Relaxed point defects in W2NCl9 (P21/c)

Each is one defect in a periodic cell, named by the atoms that it adds and removes. Nearby atoms may have rearranged, and its site needn't be the most stable one. Unless it was free, the lattice is the bulk crystal's, which may come from another functional.

One interstitial S atom (Cl72N8SW16, charge +3, atomic moments summing to 0.8 μB), loosely relaxed in r2SCAN+rVV10:
97
Lattice="-8.3727 0 8.3905 8.4784 0 8.3786 0 16.7468 0" pbc="T T T"
Cl 0.199 11.513 0.939
Cl 0.268 15.508 0.999
W 0.44 1.511 1.123
N 0.387 3.232 1.152
W 0.372 5.237 1.303
Cl 0.411 7.49 1.472
Cl -1.837 5.084 1.869
Cl 0.806 1.122 3.318
Cl 0.93 4.921 3.492
Cl 1.674 13.587 3.564
S -2.988 0.549 3.734
Cl 1.663 9.677 3.736
Cl -1.583 7.337 4.777
Cl -1.732 3.023 4.885
Cl -0.824 11.724 4.998
Cl -0.95 15.443 4.983
Cl -3.917 13.535 5.062
Cl 4.508 13.609 5.12
Cl 4.522 9.627 5.24
Cl -3.847 9.674 5.171
N 4.556 5.097 5.349
W 4.578 6.826 5.395
Cl -4.124 0.695 5.481
W 4.559 3.129 5.455
Cl 4.594 0.858 5.636
W -3.844 3.583 5.626
W -3.634 7.181 5.72
N -3.629 5.363 5.766
Cl 2.388 7.12 6.016
Cl 2.36 3.247 6.074
Cl -6.021 3.425 6.177
Cl -5.82 7.324 6.299
Cl 1.986 11.781 6.637
Cl -6.542 15.445 6.584
Cl 1.828 15.537 6.556
Cl -0.046 9.261 7.049
W -0.219 11.528 7.193
W -0.334 15.226 7.218
N -0.324 13.5 7.259
Cl -0.264 1.27 7.392
Cl -0.248 5.218 7.455
Cl 5.183 3.431 7.635
Cl 5.26 7.133 7.555
Cl -3.218 3.022 7.707
Cl 5.876 11.557 7.703
Cl -2.917 7.675 7.751
Cl -2.427 11.46 7.789
Cl 5.941 15.407 7.822
Cl -2.513 15.565 7.841
Cl -5.793 1.235 8.869
Cl 2.577 1.266 8.873
Cl -5.786 5.118 9.122
Cl 2.521 5.338 9.072
Cl -5.13 13.412 9.126
Cl 3.063 9.095 9.176
Cl -5.248 9.599 9.216
Cl 3.341 13.783 9.207
Cl 0.344 11.58 9.418
Cl 0.342 15.503 9.47
N 0.42 3.299 9.639
W 0.441 1.568 9.672
W 0.317 5.262 9.682
Cl 0.152 7.538 9.829
Cl 6.51 1.306 9.901
Cl -1.896 5.028 10.221
Cl -1.729 1.24 10.286
Cl 5.965 9.426 10.628
Cl 6.092 13.341 10.702
Cl -2.303 13.499 10.693
Cl -2.372 9.633 10.755
Cl 4.197 16.263 11.023
W 3.778 9.566 11.213
N 3.752 11.379 11.198
Cl -4.492 15.92 11.202
W 3.916 13.168 11.302
W -4.501 13.64 11.314
W -4.561 9.941 11.371
N -4.528 11.671 11.386
Cl -4.516 7.153 11.528
Cl -4.451 3.087 11.646
Cl 1.153 1.218 11.808
Cl 3.997 3.456 11.81
Cl 4.01 7.061 11.761
Cl 0.915 5.101 11.884
Cl 1.814 13.699 11.96
Cl 1.733 9.358 12.151
Cl -1.649 7.129 13.043
Cl -1.617 3.204 13.203
Cl -0.861 11.619 13.296
Cl -0.904 15.504 13.329
Cl 1.937 11.518 14.922
Cl -0.312 9.16 15.437
W -0.284 11.435 15.499
N -0.257 13.413 15.513
W -0.284 15.139 15.471
Cl -0.21 1.237 15.664
Cl -0.112 5.264 15.864

One interstitial Fe atom (Cl72FeN8W16, charge +2, atomic moments summing to 3.8 μB), loosely relaxed in r2SCAN+rVV10:
97
Lattice="-8.3727 0 8.3905 8.4784 0 8.3786 0 16.7468 0" pbc="T T T"
Cl 0.238 11.562 0.982
Cl 0.477 15.507 0.999
N 0.671 3.2 1.247
W 0.586 1.477 1.255
W 0.464 5.206 1.263
Cl 0.228 7.452 1.37
Cl -1.718 4.839 1.844
Cl -1.563 1.315 1.883
Cl 1.366 1.023 3.331
Cl 1.062 5.073 3.462
Cl 1.664 13.561 3.607
Cl 1.645 9.458 3.779
Cl -1.654 7.239 4.575
Cl -1.567 3.272 4.828
Cl -0.992 11.683 4.937
Cl -1.152 15.511 5.029
Cl -3.897 9.668 5.133
Cl -3.996 13.538 5.084
Cl 4.483 13.397 5.191
W -3.787 3.423 5.318
N -3.779 5.246 5.314
W -3.793 7.048 5.344
Cl 4.528 9.593 5.276
Cl 4.473 0.869 5.541
W 4.573 3.151 5.511
N 4.653 5.103 5.592
W 4.667 6.84 5.592
Cl -3.697 0.907 5.713
Cl -5.921 3.291 6.085
Cl 2.354 3.312 6.077
Cl 2.472 7.126 6.188
Cl 1.808 11.713 6.524
Cl -6.531 11.658 6.568
Cl 1.747 15.492 6.559
Cl -0.26 9.177 6.971
W -0.373 11.425 7.118
W -0.406 15.167 7.133
N -0.439 13.458 7.199
Cl -0.553 1.247 7.323
Cl -0.206 5.323 7.453
Cl -3.115 7.382 7.475
Cl 5.203 3.195 7.717
Cl -3.105 3.429 7.662
Cl 5.355 7.243 7.718
Cl -2.564 11.465 7.748
Cl 5.917 11.534 7.773
Cl -2.703 15.449 7.937
Cl 6.073 15.705 7.938
Fe -3.222 1.06 7.979
Cl 2.38 1.269 8.786
Cl -5.421 1.081 8.872
Cl -5.713 5.331 9.025
Cl 2.555 5.067 9.055
Cl 3.194 9.614 9.061
Cl 3.29 13.547 9.057
Cl -5.144 13.34 9.185
Cl -5.278 9.378 9.257
Cl 0.238 11.493 9.315
Cl 0.148 15.543 9.425
W 0.31 1.577 9.594
N 0.275 3.292 9.574
W 0.375 5.322 9.665
Cl 0.472 7.563 9.801
Cl -2.056 1.308 10.117
Cl -1.824 5.238 10.251
Cl 6.065 9.654 10.665
Cl 6.097 13.597 10.683
Cl -2.397 9.522 10.77
Cl -2.306 13.249 10.752
W 3.864 9.975 11.186
N 3.888 11.701 11.227
Cl 3.873 15.97 11.237
W 3.889 13.68 11.261
Cl -4.324 15.748 11.29
W -4.594 9.782 11.39
N -4.606 11.515 11.395
W -4.502 13.473 11.377
Cl 3.958 7.179 11.452
Cl 4.066 3.042 11.564
Cl 0.805 1.216 11.745
Cl -4.385 3.325 11.695
Cl -4.441 7.027 11.703
Cl 0.974 5.008 11.846
Cl 1.688 13.573 11.87
Cl 1.751 9.689 12.02
Cl -1.578 7.123 13.184
Cl -1.597 3.154 13.264
Cl -0.871 11.677 13.354
Cl -0.948 15.547 13.379
Cl 2.5 7.195 14.345
Cl 1.974 15.396 14.857
Cl -0.198 9.221 15.434
W -0.255 11.49 15.545
W -0.22 15.199 15.501
N -0.293 13.479 15.573
Cl 0.12 1.293 15.748
Cl -0.043 5.063 15.834

One interstitial Fe atom (Cl72FeN8W16, charge +4, atomic moments summing to 3.9 μB), loosely relaxed in r2SCAN+rVV10:
97
Lattice="-8.3727 0 8.3905 8.4784 0 8.3786 0 16.7468 0" pbc="T T T"
Cl 0.34 15.663 0.938
Cl 0.174 11.615 0.962
W 0.278 5.209 1.237
W -0.16 1.47 1.309
N 0.055 3.176 1.268
Cl 0.378 7.452 1.313
Cl -2.329 9.427 2.365
Cl -2.336 13.728 2.369
Cl 1.083 1.092 3.131
Cl 0.914 4.966 3.412
Cl 1.681 13.64 3.502
Cl 1.657 9.562 3.684
Cl -1.737 7.011 4.785
Cl -1.685 3.456 4.878
Cl -0.861 11.72 4.941
Cl 4.497 13.842 5.01
Cl -0.913 15.5 5.058
Cl -3.781 9.612 5.215
Cl 4.505 9.591 5.199
Cl -3.922 13.506 5.166
W 4.55 3.114 5.407
W -3.886 3.435 5.434
N 4.588 5.062 5.354
W 4.6 6.798 5.433
Cl 4.541 0.832 5.586
N -3.996 5.227 5.592
W -3.878 7.063 5.556
Cl -3.511 0.891 5.74
Cl 2.341 3.254 5.996
Cl 2.395 7.076 5.959
Cl -5.962 2.975 6.23
Cl -6.034 7.388 6.191
Cl 1.96 11.628 6.514
Cl -6.552 11.529 6.596
Cl 2.035 15.487 6.583
Cl -0.207 9.167 6.953
W -0.229 11.415 7.109
W -0.107 15.156 7.137
N -0.175 13.449 7.207
Cl -0.365 1.246 7.333
Cl -0.201 5.315 7.508
Cl 5.172 3.323 7.608
Cl 5.232 7.097 7.574
Cl -3.143 7.399 7.653
Cl -2.423 11.566 7.728
Cl 5.885 11.735 7.729
Cl -3.13 3.306 7.777
Cl 6.001 15.521 7.814
Cl -2.443 15.396 7.902
Fe -2.958 0.929 8
Cl 2.592 1.308 8.811
Cl -4.912 0.56 8.987
Cl -5.911 4.938 9.024
Cl 2.586 5.198 9.078
Cl 3.294 9.579 9.117
Cl -5.122 13.637 9.086
Cl -5.253 9.479 9.201
Cl 3.326 13.485 9.158
Cl 0.352 11.443 9.313
Cl 0.367 15.539 9.433
W 0.518 1.587 9.611
N 0.432 3.295 9.59
W 0.397 5.34 9.708
Cl 0.402 7.577 9.887
Cl -1.848 1.259 10.117
Cl 6.549 5.193 10.208
Cl -1.791 5.114 10.286
Cl 6.248 1.275 10.36
Cl -2.392 9.605 10.72
Cl -2.312 13.403 10.662
W 3.974 9.937 11.23
W -4.517 13.411 11.248
W -4.579 9.786 11.329
N 4.069 11.654 11.281
W 3.944 13.646 11.35
Cl -4.38 16.019 11.252
N -4.571 11.584 11.358
Cl 3.765 15.925 11.364
Cl -4.486 7.136 11.501
Cl -4.421 3.094 11.592
Cl 3.933 3.22 11.696
Cl 3.89 7.083 11.683
Cl 0.949 1.245 11.778
Cl 0.991 5.009 11.889
Cl 1.761 13.391 11.973
Cl 1.866 9.73 12.078
Cl -1.651 7.138 13.054
Cl -1.615 3.132 13.175
Cl -0.936 15.532 13.248
Cl -0.878 11.679 13.32
Cl 1.924 15.639 14.838
W -0.263 15.221 15.373
Cl -0.407 9.242 15.465
W -0.293 11.507 15.522
N -0.209 13.507 15.473
Cl -0.138 1.345 15.778
Cl -0.181 5.098 15.801

One interstitial Fe atom (Cl72FeN8W16), loosely relaxed in r2SCAN+rVV10:
97
Lattice="-8.3727 0 8.3905 8.4784 0 8.3786 0 16.7468 0" pbc="T T T"
Cl 0.712 15.556 1.007
Cl 0.285 11.708 1.066
W 0.653 5.134 1.293
W 0.667 1.474 1.468
N 0.667 3.214 1.563
Cl -1.551 5.369 1.755
Cl -1.508 1.137 2.047
Cl 1.39 0.868 3.522
Cl 1.2 5.344 3.493
Cl 1.752 13.769 3.649
Cl 1.719 9.478 3.79
Cl -1.585 3.572 4.695
Cl -1.788 7.169 4.653
Cl -0.967 11.594 4.886
Cl -1.068 15.366 4.876
Cl -3.958 9.669 5.063
Cl -4.031 13.441 5.058
Cl -3.511 0.991 5.159
W -3.802 3.271 5.151
Cl 4.557 13.692 5.279
N -3.952 5.185 5.375
W -3.944 6.933 5.39
Cl 4.558 9.613 5.432
N 4.73 5.094 5.505
W 4.734 6.842 5.543
W 4.591 3.17 5.658
Cl 4.365 0.875 5.783
Cl -5.906 3.04 5.957
Cl 2.367 3.442 6.097
Cl 2.529 7.08 6.1
Cl -6.38 15.645 6.45
Cl 1.836 11.707 6.479
Cl -6.493 11.547 6.628
Cl 1.67 15.424 6.634
Cl -0.19 9.143 6.978
Cl -0.489 1.162 7.139
W -0.349 11.414 7.085
W -0.556 15.112 7.067
N -0.504 13.388 7.157
Cl -0.432 5.416 7.359
Cl -3.004 3.28 7.481
Cl -3.3 7.383 7.52
Cl 5.354 7.147 7.707
Cl -2.548 11.335 7.714
Cl -2.734 15.429 7.704
Cl 5.238 3.306 7.813
Cl 5.966 11.825 7.84
Cl 6.238 15.686 8.026
Cl 2.341 1.21 8.774
Cl 2.327 5.417 9.042
Cl 3.132 9.465 9.028
Cl 3.235 13.483 9.027
Cl -5.374 1.454 9.055
Cl -5.328 4.859 9.088
N 0.161 3.277 9.314
Cl 0.27 11.487 9.284
Cl -5.029 13.325 9.272
W 0.176 1.542 9.382
Cl -7.32 7.369 9.353
Cl -5.07 9.759 9.35
Cl -0.013 15.569 9.393
Fe -3.802 3.179 9.59
W 0.13 5.203 9.554
Cl -0.207 7.443 9.925
Cl -2.185 1.448 9.981
Cl -2.243 4.873 10.154
Cl 6.013 9.52 10.573
Cl 6.059 13.577 10.681
Cl -2.228 13.303 10.841
Cl -2.292 9.806 10.981
W 3.821 9.889 11.15
N 3.862 11.622 11.149
W 3.841 13.588 11.236
Cl -4.199 15.877 11.238
Cl 3.761 15.874 11.181
Cl 4.045 3.365 11.37
Cl 3.857 7.118 11.474
W -4.505 9.947 11.537
W -4.411 13.619 11.457
Cl 0.701 1.274 11.569
Cl -4.292 7.182 11.645
N -4.559 11.676 11.643
Cl -4.585 3.141 11.717
Cl 0.67 4.838 11.748
Cl 1.679 9.659 11.935
Cl 1.646 13.463 11.878
Cl -1.697 2.978 13.185
Cl -1.491 7.192 13.226
Cl -0.84 11.733 13.437
Cl -0.86 15.697 13.446
Cl 2.336 7.254 14.32
W -0.06 15.307 15.532
Cl -0.359 9.33 15.631
W -0.215 11.594 15.629
N -0.09 13.583 15.573
Cl 0.231 4.803 15.859
Cl 0.14 1.394 15.954

One interstitial Fe atom (Cl72FeN8W16, charge +1, atomic moments summing to 2.9 μB), loosely relaxed in r2SCAN+rVV10:
97
Lattice="-8.3727 0 8.3905 8.4784 0 8.3786 0 16.7468 0" pbc="T T T"
Cl 0.26 11.566 0.976
Cl 0.418 15.499 1.009
W 0.605 1.492 1.236
N 0.678 3.217 1.223
W 0.435 5.213 1.278
Cl 0.173 7.459 1.421
Cl -1.566 1.332 1.862
Cl -1.739 4.824 1.866
Cl 1.309 1.054 3.352
Cl 1.038 5.052 3.476
Cl 1.667 13.564 3.589
Cl 1.655 9.47 3.792
Cl -1.653 7.232 4.571
Cl -1.614 3.197 4.87
Cl -0.993 11.699 4.927
Cl -1.112 15.558 5.039
Cl -3.977 13.594 5.088
Cl -3.891 9.679 5.151
Cl 4.484 13.433 5.175
W -3.842 3.366 5.305
N -3.809 5.22 5.268
W -3.795 6.991 5.341
Cl 4.536 9.598 5.285
Cl 4.478 0.865 5.522
W 4.584 3.147 5.492
N 4.665 5.101 5.578
W 4.677 6.838 5.594
Cl -3.832 0.868 5.67
Cl -5.971 3.321 6.094
Cl 2.37 3.316 6.063
Cl 2.483 7.121 6.193
Cl 1.814 11.709 6.504
Cl -6.529 11.686 6.551
Cl 1.788 15.475 6.571
Cl -0.268 9.186 6.962
W -0.369 11.436 7.106
W -0.378 15.179 7.143
N -0.426 13.467 7.193
Cl -0.496 1.237 7.344
Cl -0.205 5.284 7.468
Cl -3.113 7.301 7.498
Cl 5.214 3.188 7.695
Cl -3.171 3.457 7.717
Cl 5.364 7.23 7.721
Cl -2.562 11.474 7.735
Cl 5.928 11.518 7.777
Fe -3.153 1.102 7.921
Cl -2.659 15.462 7.943
Cl 6.015 15.671 7.931
Cl 2.413 1.271 8.802
Cl -5.518 1.055 8.85
Cl 2.58 5.072 9.048
Cl -5.754 5.397 9.037
Cl 3.211 9.631 9.089
Cl 3.292 13.476 9.058
Cl -5.14 13.336 9.167
Cl -5.274 9.377 9.269
Cl 0.248 11.502 9.304
Cl 0.203 15.525 9.435
W 0.342 1.566 9.638
N 0.301 3.281 9.605
W 0.397 5.309 9.667
Cl 0.499 7.557 9.792
Cl -1.985 1.264 10.147
Cl -1.798 5.244 10.272
Cl 6.083 9.684 10.674
Cl -2.305 13.263 10.743
Cl 6.114 13.553 10.674
Cl -2.392 9.528 10.778
W 3.879 9.962 11.23
Cl -4.345 15.76 11.249
Cl 3.905 15.947 11.16
N 3.9 11.696 11.272
W 3.904 13.658 11.26
Cl 3.958 7.224 11.422
W -4.587 9.79 11.394
N -4.597 11.525 11.397
W -4.502 13.484 11.36
Cl 4.018 3.048 11.526
Cl -4.375 3.317 11.674
Cl -4.437 7.038 11.704
Cl 0.894 1.219 11.782
Cl 1.012 5.015 11.846
Cl 1.701 13.579 11.88
Cl 1.743 9.704 12.026
Cl -1.588 3.152 13.243
Cl -1.569 7.131 13.185
Cl -0.871 11.678 13.352
Cl -0.976 15.55 13.382
Cl 2.489 7.203 14.325
Cl 1.925 15.419 14.87
Cl -0.169 9.23 15.436
W -0.247 11.501 15.542
W -0.262 15.208 15.514
N -0.31 13.484 15.58
Cl 0.029 1.28 15.739
Cl -0.082 5.103 15.849

One interstitial Fe atom (Cl72FeN8W16, charge +3, atomic moments summing to 4.7 μB), loosely relaxed in r2SCAN+rVV10:
97
Lattice="-8.3727 0 8.3905 8.4784 0 8.3786 0 16.7468 0" pbc="T T T"
Cl 0.249 11.545 0.977
Cl 0.473 15.544 0.997
W 0.439 1.459 1.288
N 0.592 3.175 1.28
W 0.456 5.209 1.28
Cl 0.26 7.448 1.365
Cl -1.678 1.332 1.926
Cl -1.736 4.877 1.857
Cl 1.375 0.987 3.28
Cl 1.05 5.066 3.474
Cl 1.673 13.558 3.587
Cl 1.647 9.449 3.774
Cl -1.638 7.23 4.604
Cl -1.582 3.258 4.826
Cl -0.998 11.687 4.929
Cl -1.173 15.551 5.032
Cl -3.892 9.642 5.131
Cl -3.995 13.528 5.082
Cl 4.492 13.358 5.178
W -3.799 3.453 5.286
Cl 4.536 9.591 5.263
N -3.747 5.255 5.361
W -3.775 7.082 5.372
W 4.572 3.152 5.523
Cl 4.471 0.869 5.55
N 4.654 5.1 5.613
W 4.671 6.838 5.601
Cl -3.73 0.946 5.73
Cl -5.959 7.162 6.001
Cl -5.926 3.34 6.068
Cl 2.352 3.309 6.09
Cl 2.478 7.133 6.199
Cl 1.799 11.749 6.513
Cl 1.758 15.464 6.543
Cl -6.52 11.651 6.567
Cl -0.234 9.184 6.96
W -0.375 11.43 7.107
W -0.389 15.182 7.117
N -0.458 13.476 7.187
Cl -0.533 1.261 7.308
Cl -0.213 5.334 7.443
Cl -3.108 7.456 7.477
Cl 5.207 3.186 7.731
Cl -3.118 3.399 7.671
Cl 5.367 7.257 7.722
Cl -2.565 11.458 7.74
Cl 5.932 11.515 7.774
Cl -2.731 15.508 7.93
Cl 6.08 15.699 7.932
Fe -3.266 1.061 8.02
Cl 2.408 1.26 8.79
Cl -5.326 1.065 8.861
Cl 2.554 5.089 9.043
Cl 3.196 9.616 9.046
Cl -5.719 5.254 9.051
Cl 3.301 13.576 9.061
Cl -5.132 13.349 9.171
Cl -5.285 9.343 9.25
Cl 0.237 11.511 9.302
Cl 0.12 15.554 9.412
W 0.335 1.588 9.57
N 0.299 3.3 9.554
W 0.373 5.341 9.656
Cl 0.464 7.576 9.793
Cl -2.061 1.339 10.087
Cl -1.821 5.227 10.245
Cl 6.066 9.619 10.675
Cl -2.295 13.227 10.737
Cl 6.101 13.618 10.687
Cl -2.398 9.495 10.754
W 3.866 9.986 11.16
N 3.898 11.705 11.211
W 3.895 13.697 11.263
Cl -4.289 15.732 11.303
Cl 3.871 15.987 11.266
W -4.591 9.764 11.382
N -4.603 11.498 11.371
W -4.491 13.453 11.366
Cl 3.976 7.133 11.504
Cl 4.051 3.097 11.557
Cl 0.776 1.217 11.733
Cl -4.39 3.327 11.707
Cl -4.443 7.006 11.713
Cl 0.968 5.018 11.838
Cl 1.697 13.575 11.866
Cl 1.773 9.668 12.022
Cl -1.575 7.108 13.185
Cl -1.597 3.153 13.272
Cl -0.858 11.665 13.353
Cl -0.947 15.519 13.363
Cl 1.975 15.402 14.866
Cl -0.177 9.2 15.423
W -0.243 11.465 15.542
W -0.224 15.182 15.481
N -0.285 13.467 15.571
Cl 0.145 1.316 15.77
Cl -0.047 5.048 15.853
